Relaxed structures from a DFT study of a vacancy of O in HfO2 (Pca21)

They can include metastable forms and reference structures, such as a clean host or a free molecule. Learned potentials proposed many of the starting structures, and made any amorphous part.

A periodic cell (Hf48O95, charge +1, net moment 1 μB), relaxed in HSE06:
143
Lattice="-5.2461 -10.0602 5.0588 -5.2461 5.0301 -10.1176 5.2461 -5.0301 -10.1176" pbc="T T T"
Hf -0.152 -1.187 -17.709
O -1.435 -4.853 -16.424
O -1.384 0.175 -16.443
O -0.636 -2.184 -15.894
Hf -2.477 -6.221 -15.167
Hf -2.442 -1.172 -15.17
Hf 0.08 -3.896 -15.12
O -3.845 -5.223 -13.905
O -1.234 -4.858 -13.893
O -3.827 -0.192 -13.917
O -1.208 0.184 -13.912
O -4.54 -7.897 -13.36
O -1.918 -7.21 -13.361
O -4.541 -2.859 -13.364
O 0.734 -2.838 -13.422
O -1.897 -2.191 -13.381
Hf 2.453 -3.855 -12.65
Hf -2.793 -8.89 -12.647
Hf -5.425 -6.207 -12.642
Hf -0.171 -6.224 -12.624
Hf -2.809 -3.86 -12.635
Hf -0.163 -1.168 -12.644
Hf -2.793 1.175 -12.641
O -3.984 -10.308 -11.362
O -1.381 -9.845 -11.376
O -4.04 -5.225 -11.376
O 1.217 -5.216 -11.386
O -1.415 -4.845 -11.379
O 3.839 -4.842 -11.385
O -4.034 -0.19 -11.386
O -1.406 0.183 -11.388
O 1.909 -2.852 -10.856
O -0.707 -2.181 -10.853
O -3.325 -7.909 -10.833
O -5.954 -7.205 -10.831
O -0.702 -7.191 -10.821
O -3.339 -2.865 -10.841
O -5.965 -2.176 -10.839
O -3.323 2.157 -10.82
Hf -2.411 -11.144 -10.079
Hf -5.07 -8.887 -10.111
Hf 0.194 -8.873 -10.114
Hf -2.459 -6.203 -10.109
Hf 2.801 -6.199 -10.111
Hf -5.087 -3.859 -10.11
Hf 0.17 -3.863 -10.115
Hf -2.449 -1.193 -10.137
Hf -5.079 1.17 -10.115
O -1.217 -9.874 -8.861
O 1.411 -5.219 -8.855
O -6.47 -4.839 -8.851
O -1.218 -4.84 -8.852
O 4.032 -4.846 -8.854
O -3.835 -0.217 -8.865
O -1.219 0.187 -8.864
O -3.833 -10.228 -8.835
O -3.842 -5.213 -8.85
O -6.452 0.188 -8.838
O -1.915 -12.228 -8.325
O -4.547 -7.881 -8.307
O 0.709 -7.888 -8.301
O -7.168 -7.194 -8.298
O -1.918 -7.195 -8.301
O 3.345 -7.206 -8.302
O -4.547 -2.854 -8.306
O 0.711 -2.862 -8.31
O -7.157 -2.163 -8.292
O -1.912 -2.166 -8.317
O -4.509 2.155 -8.286
Hf -2.755 1.125 -7.677
Hf -0.166 -11.238 -7.571
Hf -2.801 -8.863 -7.563
Hf 2.451 -8.885 -7.58
Hf -5.419 -6.194 -7.581
Hf -0.17 -6.197 -7.583
Hf -8.043 -3.86 -7.59
Hf 2.46 -3.863 -7.583
Hf -2.797 -3.849 -7.588
Hf -5.416 -1.168 -7.568
Hf -0.163 -1.187 -7.583
O -4.035 -10.242 -6.317
O 1.205 -10.247 -6.316
O -1.413 -9.872 -6.327
O -9.275 -5.223 -6.325
O -4.027 -5.203 -6.319
O 1.224 -5.22 -6.324
O -6.652 -4.826 -6.32
O -1.406 -4.827 -6.32
O -4.03 -0.026 -6.324
O -1.432 0.202 -6.329
O -0.708 -12.233 -5.779
O -3.334 -7.88 -5.772
O 1.935 -7.891 -5.769
O -5.953 -7.192 -5.776
O -0.704 -7.195 -5.778
O -8.579 -2.867 -5.781
O 1.919 -2.863 -5.78
O -3.349 -2.813 -5.802
O -0.704 -2.159 -5.772
O -5.938 -2.142 -5.757
Hf 0.164 -13.923 -5.054
Hf -2.457 -11.233 -5.054
Hf -5.073 -8.878 -5.059
Hf 0.167 -8.882 -5.051
Hf -7.7 -6.201 -5.06
Hf -2.448 -6.193 -5.052
Hf -5.077 -3.851 -5.052
Hf 0.175 -3.856 -5.055
Hf -2.449 -1.164 -5.046
O -3.842 -10.247 -3.792
O -1.219 -9.87 -3.794
O -9.088 -5.221 -3.792
O -3.838 -5.214 -3.794
O -6.462 -4.847 -3.792
O -1.212 -4.84 -3.789
O -3.857 -0.193 -3.797
O -1.222 0.192 -3.795
O -1.918 -12.234 -3.252
O -1.92 -2.168 -3.252
O -4.551 -7.891 -3.246
O -7.173 -7.196 -3.246
O -1.923 -7.198 -3.248
O -4.54 -2.869 -3.238
O 0.705 -2.864 -3.244
Hf -2.8 -8.884 -2.524
Hf -5.421 -6.203 -2.529
Hf -0.174 -6.207 -2.524
Hf -2.789 -3.861 -2.524
Hf -0.17 -1.176 -2.527
O -4.043 -10.244 -1.263
O -1.42 -9.875 -1.262
O -4.032 -5.229 -1.259
O -1.408 -4.84 -1.255
O -3.359 -7.877 -0.719
O -6.054 -7.232 -0.739
O -3.323 -2.859 -0.718
O -0.699 -2.169 -0.714
Hf -2.457 -11.238 0.007
Hf -5.083 -8.886 0.002
Hf -2.451 -6.205 0.012
O -3.849 -10.248 1.262
O -3.837 -5.215 1.271
O -4.541 -7.885 1.802

A periodic cell (Hf48O95, charge +2), relaxed in HSE06:
143
Lattice="-5.2461 -10.0602 5.0588 -5.2461 5.0301 -10.1176 5.2461 -5.0301 -10.1176" pbc="T T T"
Hf -0.161 -1.167 -17.706
O -1.414 -4.837 -16.437
O -1.378 0.234 -16.437
O -0.705 -2.147 -15.892
Hf -2.481 -6.214 -15.171
Hf 0.147 -3.854 -15.173
Hf -2.421 -1.126 -15.173
O -4.004 -5.25 -13.894
O -1.281 -4.837 -13.912
O -3.831 -0.184 -13.919
O -1.21 0.187 -13.897
O -4.522 -7.999 -13.411
O -1.957 -7.199 -13.369
O -4.542 -2.87 -13.396
O 0.696 -2.869 -13.371
O -1.926 -2.165 -13.371
Hf -2.783 -8.936 -12.662
Hf -0.202 -6.22 -12.65
Hf 2.435 -3.9 -12.67
Hf -2.802 -3.85 -12.643
Hf -0.174 -1.19 -12.621
Hf -2.786 1.184 -12.629
Hf -5.21 -6.439 -12.401
O -4.005 -10.248 -11.363
O 1.201 -5.248 -11.39
O 3.827 -4.866 -11.389
O -1.408 -4.841 -11.379
O -4.036 -0.187 -11.382
O -1.399 0.196 -11.367
O -1.424 -9.853 -11.314
O -3.983 -5.168 -11.333
O -3.463 -7.76 -10.988
O 1.898 -2.907 -10.885
O -3.331 -2.816 -10.861
O -6.006 -2.204 -10.891
O -0.734 -7.217 -10.833
O -0.704 -2.182 -10.846
O -3.327 2.164 -10.83
O -5.973 -7.222 -10.699
Hf -2.452 -11.259 -10.067
Hf -5.042 -8.938 -10.06
Hf 0.162 -8.889 -10.07
Hf -2.438 -6.199 -10.097
Hf 2.785 -6.209 -10.11
Hf 0.158 -3.88 -10.138
Hf -5.055 -3.814 -10.118
Hf -2.427 -1.16 -10.1
Hf -5.06 1.18 -10.106
O 1.411 -5.178 -8.855
O -6.475 -4.828 -8.942
O 4.017 -4.819 -8.853
O -6.447 0.185 -8.851
O -3.818 -10.236 -8.821
O -3.839 -5.216 -8.839
O -1.208 -4.83 -8.85
O -3.802 -0.175 -8.847
O -1.13 0.164 -8.834
O -1.197 -9.876 -8.714
O 0.823 -2.748 -8.411
O -1.919 -12.248 -8.278
O -4.494 -7.898 -8.293
O 0.73 -7.871 -8.296
O -7.182 -7.175 -8.294
O -1.902 -7.217 -8.321
O 3.341 -7.185 -8.307
O -4.53 -2.84 -8.334
O -7.157 -2.167 -8.305
O -1.884 -2.183 -8.302
O -4.549 2.159 -8.284
Hf 2.484 -8.888 -7.61
Hf -5.415 -6.206 -7.608
Hf -0.155 -6.182 -7.597
Hf -8.04 -3.86 -7.6
Hf -2.797 -3.855 -7.58
Hf 2.478 -3.821 -7.599
Hf -5.412 -1.172 -7.564
Hf -2.79 1.188 -7.567
Hf -0.158 -11.276 -7.515
Hf -2.768 -8.882 -7.504
Hf -0.163 -1.187 -7.548
O -6.641 -4.837 -6.353
O -4.025 -10.271 -6.295
O 1.238 -10.222 -6.323
O -9.264 -5.241 -6.339
O -4.03 -5.216 -6.323
O 1.25 -5.179 -6.346
O -1.396 -4.82 -6.325
O -4.042 -0.181 -6.318
O -1.428 0.185 -6.307
O -1.397 -9.848 -6.004
O -0.737 -12.274 -5.779
O -3.334 -7.857 -5.785
O 1.936 -7.858 -5.8
O -5.938 -7.205 -5.788
O -0.691 -7.165 -5.819
O -8.598 -2.858 -5.804
O -3.353 -2.855 -5.792
O 1.901 -2.817 -5.822
O -5.974 -2.167 -5.766
O -0.715 -2.177 -5.784
O -3.337 2.168 -5.757
Hf 0.171 -13.965 -5.09
Hf 0.289 -8.778 -5.106
Hf -7.683 -6.218 -5.075
Hf -2.449 -6.182 -5.068
Hf -5.077 -3.858 -5.059
Hf -2.478 -1.182 -5.057
Hf -2.518 -11.365 -5.044
Hf -5.038 -8.869 -5.034
Hf 0.173 -3.86 -5.049
O -3.614 -10.111 -3.783
O -9.086 -5.273 -3.806
O -3.832 -5.225 -3.783
O -1.215 -4.872 -3.789
O -6.473 -4.835 -3.788
O -3.882 -0.211 -3.804
O -1.246 0.17 -3.784
O -1.85 -7.32 -3.347
O -7.164 -7.2 -3.251
O 0.704 -2.871 -3.254
O -1.928 -2.188 -3.257
O -1.779 -12.1 -3.239
O -4.563 -7.843 -3.216
O -4.56 -2.872 -3.241
Hf -5.441 -6.176 -2.501
Hf -0.16 -6.19 -2.525
Hf -2.811 -3.854 -2.509
Hf -0.179 -1.197 -2.523
Hf -2.871 -8.756 -2.386
O -1.361 -9.928 -1.514
O -1.408 -4.851 -1.267
O -4.062 -10.211 -1.24
O -4.042 -5.221 -1.243
O -5.971 -7.197 -0.705
O -3.343 -2.874 -0.696
O -0.711 -2.178 -0.717
O -3.37 -7.868 -0.633
Hf -2.477 -11.204 -0.02
Hf -5.136 -8.889 0.044
Hf -2.45 -6.165 0.034
O -3.855 -10.249 1.26
O -3.828 -5.212 1.281
O -4.56 -7.897 1.838

A periodic cell (Hf48O95, charge -2), relaxed in HSE06:
143
Lattice="-5.2461 -10.0602 5.0588 -5.2461 5.0301 -10.1176 5.2461 -5.0301 -10.1176" pbc="T T T"
Hf -0.196 -1.191 -17.666
O -1.411 -4.84 -16.444
O -1.404 0.253 -16.432
O -0.717 -2.149 -15.877
Hf -2.456 -6.197 -15.176
Hf 0.158 -3.836 -15.198
Hf -2.557 -1.022 -15.063
O -3.834 -5.23 -13.905
O -1.222 -4.823 -13.922
O -1.151 0.148 -13.872
O -4.535 -7.888 -13.361
O -1.916 -7.198 -13.371
O 0.697 -2.873 -13.376
O -4.578 -2.914 -13.301
O -1.975 -2.117 -13.28
Hf -0.171 -6.196 -12.665
Hf 2.455 -3.87 -12.665
Hf -2.777 1.121 -12.749
Hf -2.796 -8.89 -12.647
Hf -5.414 -6.192 -12.649
Hf -2.804 -3.84 -12.632
Hf -0.152 -1.192 -12.623
O -4.028 -10.249 -11.378
O -1.407 -9.867 -11.382
O -4.03 -5.223 -11.375
O 1.225 -5.233 -11.399
O -1.404 -4.852 -11.4
O 3.838 -4.838 -11.382
O -3.998 -0.206 -11.448
O -1.37 0.181 -11.366
O -0.702 -7.2 -10.851
O 1.924 -2.863 -10.87
O -3.331 -7.894 -10.84
O -5.943 -7.184 -10.831
O -3.307 -2.884 -10.788
O -5.936 -2.153 -10.767
O -0.699 -2.189 -10.833
O -3.34 2.174 -10.796
Hf -2.451 -11.228 -10.116
Hf -5.085 -8.889 -10.117
Hf 0.178 -8.877 -10.109
Hf -2.455 -6.202 -10.123
Hf 2.799 -6.208 -10.113
Hf 0.178 -3.873 -10.137
Hf -5.072 -3.843 -10.103
Hf -2.429 -1.167 -10.125
Hf -5.046 1.167 -10.145
O -1.204 -9.877 -8.856
O 1.403 -5.225 -8.86
O 4.036 -4.855 -8.853
O -1.215 -4.842 -8.878
O -3.832 -0.193 -8.881
O -6.449 0.201 -8.854
O -3.814 -10.244 -8.849
O -3.835 -5.227 -8.845
O -6.463 -4.817 -8.845
O -1.199 0.165 -8.826
O 0.705 -2.861 -8.387
O -1.914 -12.235 -8.315
O -4.541 -7.891 -8.306
O 0.694 -7.886 -8.305
O -7.153 -7.185 -8.329
O -1.917 -7.212 -8.337
O 3.316 -7.192 -8.3
O -4.55 -2.867 -8.28
O -7.181 -2.153 -8.274
O -1.918 -2.171 -8.282
O -4.55 2.159 -8.285
Hf -0.165 -11.227 -7.583
Hf -2.79 -8.879 -7.58
Hf -5.429 -6.21 -7.585
Hf -0.187 -6.186 -7.576
Hf -8.042 -3.86 -7.583
Hf -2.786 -3.863 -7.576
Hf 2.448 -3.845 -7.597
Hf -5.419 -1.165 -7.595
Hf -2.789 1.156 -7.589
Hf 2.438 -8.851 -7.547
Hf -0.145 -1.243 -7.51
O -1.448 -4.908 -6.369
O -4.018 -10.258 -6.318
O 1.212 -10.25 -6.312
O -1.407 -9.88 -6.329
O -9.285 -5.212 -6.32
O -4.057 -5.215 -6.319
O 1.23 -5.235 -6.323
O -6.668 -4.846 -6.319
O -4.034 -0.186 -6.343
O -1.417 0.193 -6.307
O 1.848 -2.676 -5.998
O -0.695 -12.235 -5.789
O -3.345 -7.889 -5.788
O 1.895 -7.876 -5.756
O -5.95 -7.199 -5.765
O -0.741 -7.23 -5.806
O -8.571 -2.863 -5.767
O -3.333 -2.875 -5.762
O -5.95 -2.161 -5.771
O -3.322 2.171 -5.775
O -0.7 -2.176 -5.732
Hf -2.447 -11.236 -5.06
Hf -7.709 -6.227 -5.05
Hf -2.462 -6.191 -5.071
Hf -5.089 -3.858 -5.058
Hf -2.425 -1.203 -5.055
Hf 0.167 -13.92 -5.044
Hf -5.085 -8.906 -5.048
Hf 0.186 -8.858 -5.044
Hf 0.37 -3.935 -4.902
O -3.817 -10.248 -3.79
O -1.215 -9.875 -3.798
O -9.083 -5.219 -3.788
O -3.862 -5.227 -3.795
O -6.467 -4.837 -3.787
O -1.271 -4.809 -3.801
O -3.845 -0.193 -3.81
O -1.213 0.194 -3.787
O -1.884 -12.248 -3.293
O -1.93 -7.2 -3.268
O -4.548 -7.887 -3.245
O -7.164 -7.2 -3.232
O -4.544 -2.864 -3.248
O 0.706 -2.885 -3.161
O -1.933 -2.144 -3.206
Hf -0.193 -6.181 -2.581
Hf -2.801 -8.879 -2.528
Hf -5.415 -6.198 -2.528
Hf -2.795 -3.863 -2.538
Hf -0.174 -1.174 -2.513
O -4.049 -10.171 -1.267
O -1.413 -9.867 -1.268
O -4.027 -5.211 -1.264
O -1.395 -4.829 -1.27
O -3.321 -7.862 -0.709
O -5.945 -7.187 -0.715
O -3.323 -2.864 -0.707
O -0.705 -2.162 -0.699
Hf -2.45 -11.235 -0.008
Hf -5.08 -8.872 0.007
Hf -2.433 -6.186 0.016
O -3.843 -10.26 1.265
O -3.832 -5.207 1.278
O -4.54 -7.892 1.819

A periodic cell (Hf48O95, charge -1, net moment 1 μB), relaxed in HSE06:
143
Lattice="-5.2461 -10.0602 5.0588 -5.2461 5.0301 -10.1176 5.2461 -5.0301 -10.1176" pbc="T T T"
Hf -0.167 -1.176 -17.704
O -1.406 -4.845 -16.435
O -1.414 0.189 -16.44
O -0.704 -2.167 -15.889
Hf -2.442 -6.221 -15.151
Hf 0.18 -3.855 -15.174
Hf -2.449 -1.175 -15.171
O -3.837 -5.219 -13.914
O -1.212 -4.839 -13.907
O -3.838 -0.189 -13.912
O -1.221 0.193 -13.91
O -4.542 -2.867 -13.362
O 0.701 -2.859 -13.362
O -1.919 -2.165 -13.359
O -4.528 -7.909 -13.343
O -1.906 -7.206 -13.349
Hf -5.407 -6.216 -12.658
Hf -2.726 -8.973 -12.58
Hf -0.178 -6.21 -12.64
Hf -2.79 -3.859 -12.646
Hf 2.458 -3.839 -12.643
Hf -0.163 -1.163 -12.64
Hf -2.794 1.174 -12.647
O -4.056 -10.226 -11.361
O -4.025 -5.234 -11.387
O 1.218 -5.215 -11.381
O -1.408 -4.835 -11.379
O 3.839 -4.838 -11.38
O -4.031 -0.193 -11.384
O -1.417 0.189 -11.379
O -3.347 2.176 -10.862
O -3.283 -7.93 -10.778
O -5.942 -7.19 -10.838
O -0.686 -7.172 -10.807
O -3.33 -2.869 -10.838
O 1.918 -2.857 -10.827
O -5.95 -2.168 -10.832
O -0.703 -2.174 -10.835
Hf -2.462 -11.196 -10.187
Hf -5.082 -8.877 -10.104
Hf 0.191 -8.887 -10.139
Hf -2.446 -6.212 -10.108
Hf 2.796 -6.197 -10.117
Hf -5.075 -3.864 -10.124
Hf 0.169 -3.864 -10.116
Hf -2.446 -1.18 -10.117
Hf -5.08 1.169 -10.118
O -1.235 -9.861 -8.922
O -3.842 -5.217 -8.86
O 1.409 -5.223 -8.851
O -6.468 -4.834 -8.855
O -3.839 -0.195 -8.859
O -1.206 0.143 -8.856
O -6.465 0.185 -8.853
O -3.86 -10.245 -8.844
O -1.214 -4.842 -8.848
O 4.032 -4.844 -8.85
O -1.91 -12.227 -8.286
O -4.547 -7.881 -8.301
O 0.696 -7.9 -8.266
O -7.168 -7.197 -8.321
O -1.928 -7.187 -8.278
O 3.327 -7.201 -8.302
O -4.545 -2.864 -8.311
O 0.704 -2.868 -8.303
O -7.168 -2.167 -8.298
O -1.92 -2.182 -8.303
O -4.551 2.157 -8.308
Hf -0.189 -11.229 -7.611
Hf -2.809 -8.889 -7.596
Hf 2.446 -8.893 -7.577
Hf -5.422 -6.196 -7.591
Hf -0.174 -6.21 -7.575
Hf -8.042 -3.854 -7.578
Hf -2.797 -3.862 -7.585
Hf 2.453 -3.86 -7.587
Hf -5.421 -1.18 -7.581
Hf -0.165 -1.181 -7.583
Hf -2.798 1.163 -7.595
O -1.408 -9.867 -6.353
O 1.212 -10.254 -6.326
O -4.039 -10.236 -6.309
O -9.279 -5.211 -6.32
O -4.034 -5.221 -6.33
O 1.215 -5.218 -6.321
O -6.652 -4.838 -6.311
O -1.412 -4.839 -6.316
O -4.031 -0.204 -6.323
O -1.405 0.198 -6.322
O -0.695 -12.221 -5.765
O -3.326 -7.892 -5.764
O 1.926 -7.897 -5.763
O -5.951 -7.201 -5.815
O -0.699 -7.192 -5.756
O -8.566 -2.865 -5.769
O -3.328 -2.861 -5.781
O 1.92 -2.858 -5.781
O -5.946 -2.174 -5.774
O -0.705 -2.168 -5.775
O -3.337 2.165 -5.804
Hf -2.451 -11.225 -5.062
Hf 0.173 -8.892 -5.063
Hf -7.701 -6.218 -5.059
Hf 0.169 -3.856 -5.055
Hf -2.454 -1.173 -5.053
Hf 0.188 -13.905 -5.03
Hf -5.085 -8.855 -5.017
Hf -2.463 -6.201 -5.046
Hf -5.067 -3.865 -5.042
O -3.831 -10.254 -3.786
O -1.214 -9.872 -3.809
O -9.081 -5.257 -3.782
O -3.829 -5.188 -3.809
O -6.473 -4.823 -3.758
O -1.206 -4.842 -3.79
O -3.831 -0.178 -3.796
O -1.21 0.187 -3.792
O -7.135 -7.307 -3.373
O 0.704 -2.859 -3.254
O -4.521 -2.841 -3.258
O -1.91 -2.171 -3.251
O -1.917 -12.233 -3.249
O -4.551 -7.893 -3.217
O -1.92 -7.191 -3.236
Hf -2.812 -8.872 -2.525
Hf -0.168 -6.207 -2.527
Hf -2.794 -3.863 -2.534
Hf -0.17 -1.171 -2.52
Hf -5.528 -6.166 -2.438
O -4.032 -10.251 -1.259
O -1.404 -9.869 -1.273
O -4.015 -5.227 -1.261
O -1.401 -4.839 -1.264
O -3.324 -7.901 -0.696
O -5.952 -7.169 -0.668
O -3.315 -2.853 -0.727
O -0.703 -2.167 -0.715
Hf -2.452 -11.226 -0.006
Hf -5.075 -8.885 0.012
Hf -2.453 -6.201 0.002
O -3.839 -10.248 1.266
O -3.843 -5.223 1.265
O -4.538 -7.894 1.821

A periodic cell (Hf48O95, charge +1, net moment 1 μB), relaxed in HSE06:
143
Lattice="-5.2461 -10.0602 5.0588 -5.2461 5.0301 -10.1176 5.2461 -5.0301 -10.1176" pbc="T T T"
Hf -0.166 -1.168 -17.7
O -1.408 -4.841 -16.436
O -1.396 0.21 -16.438
O -0.71 -2.163 -15.892
Hf -2.453 -6.211 -15.171
Hf 0.162 -3.855 -15.169
Hf -2.436 -1.152 -15.171
O -3.884 -5.235 -13.907
O -1.235 -4.842 -13.908
O -3.838 -0.195 -13.911
O -1.215 0.188 -13.907
O -4.537 -7.935 -13.358
O -1.932 -7.199 -13.356
O -4.564 -2.895 -13.357
O 0.702 -2.864 -13.362
O -1.927 -2.168 -13.364
Hf 2.445 -3.877 -12.651
Hf -2.789 -8.903 -12.637
Hf -5.35 -6.26 -12.611
Hf -0.179 -6.212 -12.641
Hf -2.789 -3.86 -12.64
Hf -0.172 -1.177 -12.636
Hf -2.787 1.178 -12.639
O -4.024 -10.254 -11.37
O -4.01 -5.215 -11.368
O 1.214 -5.228 -11.382
O -1.405 -4.843 -11.377
O 3.84 -4.848 -11.38
O -4.029 -0.192 -11.38
O -1.402 0.194 -11.373
O -1.411 -9.865 -11.345
O -5.978 -2.183 -10.853
O -3.336 -7.881 -10.844
O -5.94 -7.19 -10.81
O -0.702 -7.2 -10.824
O 1.917 -2.882 -10.846
O -3.325 -2.848 -10.843
O -0.701 -2.174 -10.838
O -3.326 2.169 -10.835
Hf -2.457 -11.239 -10.084
Hf -5.061 -8.891 -10.099
Hf 0.169 -8.885 -10.086
Hf -2.447 -6.209 -10.103
Hf 2.791 -6.204 -10.108
Hf 0.162 -3.868 -10.12
Hf -5.061 -3.845 -10.127
Hf -2.437 -1.169 -10.106
Hf -5.063 1.178 -10.108
O 1.409 -5.2 -8.85
O -6.467 -4.834 -8.905
O -3.835 -10.242 -8.834
O -1.209 -9.87 -8.781
O -3.84 -5.217 -8.85
O -1.212 -4.834 -8.848
O 4.023 -4.823 -8.848
O -3.817 -0.179 -8.848
O -6.453 0.189 -8.849
O -1.166 0.175 -8.841
O -1.921 -12.231 -8.277
O -4.526 -7.893 -8.293
O 0.717 -7.883 -8.291
O -7.166 -7.192 -8.318
O -1.911 -7.2 -8.297
O 3.33 -7.189 -8.298
O -4.537 -2.853 -8.324
O 0.748 -2.812 -8.345
O -7.163 -2.165 -8.297
O -1.906 -2.171 -8.299
O -4.544 2.167 -8.294
Hf 2.466 -8.885 -7.586
Hf -5.417 -6.201 -7.598
Hf -0.164 -6.193 -7.585
Hf -8.039 -3.858 -7.59
Hf -2.796 -3.856 -7.585
Hf 2.463 -3.84 -7.587
Hf -5.41 -1.175 -7.575
Hf -0.167 -1.181 -7.561
Hf -2.791 1.183 -7.571
Hf -0.164 -11.249 -7.546
Hf -2.788 -8.88 -7.549
O -4.031 -10.259 -6.308
O 1.226 -10.24 -6.318
O -9.269 -5.229 -6.327
O -4.029 -5.217 -6.325
O 1.233 -5.2 -6.33
O -6.647 -4.84 -6.339
O -1.401 -4.828 -6.322
O -4.036 -0.185 -6.318
O -1.421 0.187 -6.31
O -1.406 -9.844 -6.167
O -0.708 -12.241 -5.761
O -3.336 -7.871 -5.781
O 1.918 -7.889 -5.763
O -5.949 -7.2 -5.784
O -0.692 -7.179 -5.785
O -8.579 -2.864 -5.777
O -3.338 -2.859 -5.783
O 1.912 -2.84 -5.792
O -5.954 -2.17 -5.769
O -0.708 -2.172 -5.776
O -3.331 2.17 -5.761
Hf 0.177 -13.94 -5.064
Hf -2.481 -11.294 -5.055
Hf 0.218 -8.847 -5.072
Hf -7.692 -6.208 -5.06
Hf -2.449 -6.193 -5.065
Hf -5.073 -3.86 -5.054
Hf -2.465 -1.18 -5.053
Hf -5.059 -8.874 -5.048
Hf 0.171 -3.859 -5.047
O -3.708 -10.165 -3.784
O -9.086 -5.236 -3.795
O -3.833 -5.224 -3.786
O -1.215 -4.861 -3.787
O -6.468 -4.834 -3.788
O -3.854 -0.199 -3.795
O -1.231 0.18 -3.782
O -1.881 -7.271 -3.303
O -1.887 -12.155 -3.236
O -4.568 -7.86 -3.229
O -7.168 -7.195 -3.245
O -4.545 -2.867 -3.242
O 0.705 -2.87 -3.245
O -1.918 -2.179 -3.248
Hf -5.435 -6.18 -2.506
Hf -0.163 -6.203 -2.521
Hf -2.799 -3.856 -2.515
Hf -0.17 -1.185 -2.52
Hf -2.865 -8.797 -2.438
O -1.396 -9.878 -1.399
O -1.403 -4.846 -1.264
O -4.055 -10.227 -1.245
O -4.033 -5.218 -1.249
O -3.357 -7.872 -0.67
O -5.964 -7.197 -0.703
O -3.329 -2.867 -0.702
O -0.705 -2.17 -0.711
Hf -2.45 -11.22 -0.019
Hf -5.113 -8.888 0.035
Hf -2.447 -6.177 0.027
O -3.842 -10.249 1.264
O -3.833 -5.214 1.28
O -4.554 -7.892 1.836

A periodic cell (Hf48O95), relaxed in HSE06:
143
Lattice="-5.2461 -10.0602 5.0588 -5.2461 5.0301 -10.1176 5.2461 -5.0301 -10.1176" pbc="T T T"
Hf -0.145 -1.191 -17.689
O -1.413 -4.841 -16.442
O -1.399 0.184 -16.438
O -0.673 -2.167 -15.877
Hf -2.453 -6.2 -15.173
Hf 0.172 -3.845 -15.157
Hf -2.451 -1.169 -15.169
O -3.838 -5.218 -13.91
O -1.218 -4.842 -13.906
O -3.836 -0.189 -13.914
O -1.217 0.193 -13.909
O -4.54 -7.892 -13.36
O -1.916 -7.202 -13.367
O -4.54 -2.86 -13.364
O 0.7 -2.859 -13.362
O -1.917 -2.167 -13.363
Hf 2.452 -3.857 -12.662
Hf -2.788 -8.884 -12.641
Hf -5.416 -6.203 -12.642
Hf -0.171 -6.203 -12.64
Hf -2.793 -3.855 -12.641
Hf -0.171 -1.167 -12.639
Hf -2.793 1.176 -12.644
O -4.017 -10.263 -11.368
O -1.414 -9.88 -11.379
O -4.032 -5.217 -11.38
O 1.216 -5.219 -11.381
O -1.407 -4.84 -11.379
O 3.837 -4.842 -11.384
O -4.031 -0.189 -11.384
O -1.407 0.192 -11.382
O -3.329 -7.892 -10.834
O -5.951 -7.198 -10.832
O -0.708 -7.202 -10.835
O -3.328 -2.859 -10.832
O 1.919 -2.858 -10.844
O -5.957 -2.171 -10.838
O -0.704 -2.168 -10.834
O -3.328 2.17 -10.836
Hf -2.475 -11.257 -10.127
Hf -5.074 -8.885 -10.11
Hf 0.165 -8.889 -10.112
Hf -2.452 -6.202 -10.111
Hf 2.799 -6.203 -10.109
Hf -5.076 -3.853 -10.111
Hf 0.176 -3.855 -10.116
Hf -2.449 -1.172 -10.111
Hf -5.073 1.166 -10.118
O -3.842 -10.253 -8.85
O -1.219 -9.877 -8.856
O -3.837 -5.217 -8.85
O 1.413 -5.218 -8.851
O -6.461 -4.84 -8.852
O -1.212 -4.841 -8.852
O -3.84 -0.198 -8.85
O -6.461 0.19 -8.853
O -1.205 0.186 -8.856
O 4.04 -4.849 -8.849
O -1.923 -12.227 -8.319
O -4.542 -7.89 -8.305
O 0.704 -7.89 -8.304
O -7.164 -7.195 -8.301
O -1.917 -7.199 -8.305
O 3.337 -7.2 -8.293
O -4.543 -2.858 -8.303
O 0.712 -2.86 -8.307
O -7.161 -2.165 -8.303
O -1.914 -2.168 -8.305
O -4.535 2.157 -8.31
Hf -0.174 -11.23 -7.586
Hf -2.793 -8.889 -7.587
Hf 2.452 -8.886 -7.585
Hf -5.416 -6.199 -7.582
Hf -0.17 -6.202 -7.584
Hf -8.042 -3.852 -7.584
Hf -2.795 -3.851 -7.584
Hf 2.461 -3.861 -7.583
Hf -5.413 -1.161 -7.58
Hf -0.168 -1.175 -7.587
Hf -2.794 1.187 -7.583
O -4.031 -10.246 -6.321
O 1.211 -10.246 -6.323
O -1.41 -9.871 -6.324
O -9.277 -5.217 -6.32
O -4.03 -5.209 -6.321
O 1.218 -5.217 -6.323
O -6.653 -4.834 -6.324
O -1.409 -4.836 -6.322
O -4.03 -0.12 -6.322
O -1.411 0.191 -6.324
O -0.705 -12.23 -5.779
O -3.326 -7.887 -5.779
O 1.928 -7.889 -5.773
O -5.95 -7.194 -5.773
O -0.701 -7.195 -5.774
O -8.574 -2.858 -5.777
O 1.922 -2.862 -5.775
O -3.334 -2.837 -5.785
O -5.943 -2.156 -5.772
O -0.704 -2.165 -5.774
Hf 0.168 -13.917 -5.051
Hf -2.452 -11.236 -5.055
Hf -5.073 -8.884 -5.055
Hf 0.171 -8.885 -5.054
Hf -7.699 -6.199 -5.058
Hf -2.452 -6.201 -5.055
Hf 0.17 -3.854 -5.056
Hf -5.074 -3.849 -5.054
Hf -2.449 -1.16 -5.053
O -3.832 -10.246 -3.793
O -1.212 -9.871 -3.794
O -9.079 -5.218 -3.788
O -3.836 -5.216 -3.793
O -6.457 -4.839 -3.795
O -1.213 -4.841 -3.793
O -3.847 -0.203 -3.789
O -1.211 0.182 -3.792
O -1.914 -12.232 -3.249
O -4.544 -7.888 -3.247
O -7.173 -7.187 -3.246
O -1.919 -7.199 -3.248
O -4.542 -2.864 -3.242
O 0.706 -2.861 -3.247
O -1.917 -2.171 -3.248
Hf -2.795 -8.885 -2.525
Hf -5.423 -6.201 -2.528
Hf -0.172 -6.204 -2.527
Hf -2.795 -3.854 -2.522
Hf -0.17 -1.176 -2.521
O -4.033 -10.248 -1.263
O -1.411 -9.87 -1.263
O -4.041 -5.224 -1.261
O -1.411 -4.844 -1.264
O -3.344 -7.884 -0.719
O -6.006 -7.226 -0.733
O -3.327 -2.864 -0.711
O -0.704 -2.173 -0.716
Hf -2.453 -11.233 0.006
Hf -5.081 -8.891 0.003
Hf -2.454 -6.204 0.006
O -3.839 -10.247 1.266
O -3.84 -5.219 1.266
O -4.544 -7.886 1.805
